Relaxed crystal structures

LaPt2AlGe (P4/nmm), relaxed in r2SCAN:
{"group": "P4/nmm", "origin": 2, "cell": {"a": 4.326, "c": 10.4}, "sites": [["La", "2c", 0.25, 0.25, 0.2477], ["Pt", "2a", 0.75, 0.25, 0], ["Pt", "2c", 0.25, 0.25, 0.6298], ["Al", "2b", 0.75, 0.25, 0.5], ["Ge", "2c", 0.25, 0.25, 0.8697]]}

LaPt2AlGe (P4/nmm), relaxed in r2SCAN:
{"group": "P4/nmm", "origin": 2, "cell": {"a": 4.431, "c": 9.955}, "sites": [["La", "2c", 0.25, 0.25, 0.258], ["Pt", "2a", 0.75, 0.25, 0], ["Pt", "2c", 0.25, 0.25, 0.6267], ["Ge", "2b", 0.75, 0.25, 0.5], ["Al", "2c", 0.25, 0.25, 0.8778]]}

LaPt2GeSi (P4/nmm), relaxed in r2SCAN:
{"group": "P4/nmm", "origin": 2, "cell": {"a": 4.361, "c": 9.919}, "sites": [["La", "2c", 0.25, 0.25, 0.2536], ["Pt", "2a", 0.75, 0.25, 0], ["Pt", "2c", 0.25, 0.25, 0.6332], ["Ge", "2b", 0.75, 0.25, 0.5], ["Si", "2c", 0.25, 0.25, 0.8765]]}

LaRhPtGeSi (P4/nmm), relaxed in r2SCAN:
{"group": "P4/nmm", "origin": 2, "cell": {"a": 4.252, "c": 10.185}, "sites": [["La", "2c", 0.25, 0.25, 0.2507], ["Rh", "2a", 0.75, 0.25, 0], ["Pt", "2c", 0.25, 0.25, 0.6405], ["Ge", "2b", 0.75, 0.25, 0.5], ["Si", "2c", 0.25, 0.25, 0.8809]]}

YRh2GeSi (P4/nmm), relaxed in r2SCAN:
{"group": "P4/nmm", "origin": 2, "cell": {"a": 4.074, "c": 10.123}, "sites": [["Y", "2c", 0.25, 0.25, 0.2494], ["Rh", "2a", 0.75, 0.25, 0], ["Rh", "2b", 0.75, 0.25, 0.5], ["Ge", "2c", 0.25, 0.25, 0.6338], ["Si", "2c", 0.25, 0.25, 0.8785]]}

CeIr2Ge2 (P4/nmm), relaxed in LDA:
{"group": "P4/nmm", "origin": 2, "cell": {"a": 4.175, "c": 9.995}, "sites": [["Ce", "2c", 0.25, 0.25, 0.2552], ["Ir", "2a", 0.75, 0.25, 0], ["Ir", "2c", 0.25, 0.25, 0.6286], ["Ge", "2b", 0.75, 0.25, 0.5], ["Ge", "2c", 0.25, 0.25, 0.8683]]}

LaIrPtGeSi (P4/nmm), relaxed in r2SCAN:
{"group": "P4/nmm", "origin": 2, "cell": {"a": 4.23, "c": 10.271}, "sites": [["La", "2c", 0.25, 0.25, 0.2508], ["Ir", "2a", 0.75, 0.25, 0], ["Pt", "2c", 0.25, 0.25, 0.6411], ["Ge", "2b", 0.75, 0.25, 0.5], ["Si", "2c", 0.25, 0.25, 0.8793]]}

LaRhPtGeSi (P4/nmm), relaxed in r2SCAN:
{"group": "P4/nmm", "origin": 2, "cell": {"a": 4.266, "c": 20.257}, "sites": [["La", "2c", 0.25, 0.25, 0.3755], ["La", "2c", 0.25, 0.25, 0.8791], ["Rh", "4f", 0.75, 0.25, 0.2508], ["Pt", "2c", 0.25, 0.25, 0.0584], ["Pt", "2c", 0.25, 0.25, 0.5698], ["Si", "2a", 0.75, 0.25, 0], ["Ge", "2b", 0.75, 0.25, 0.5], ["Ge", "2c", 0.25, 0.25, 0.1859], ["Si", "2c", 0.25, 0.25, 0.6907]]}
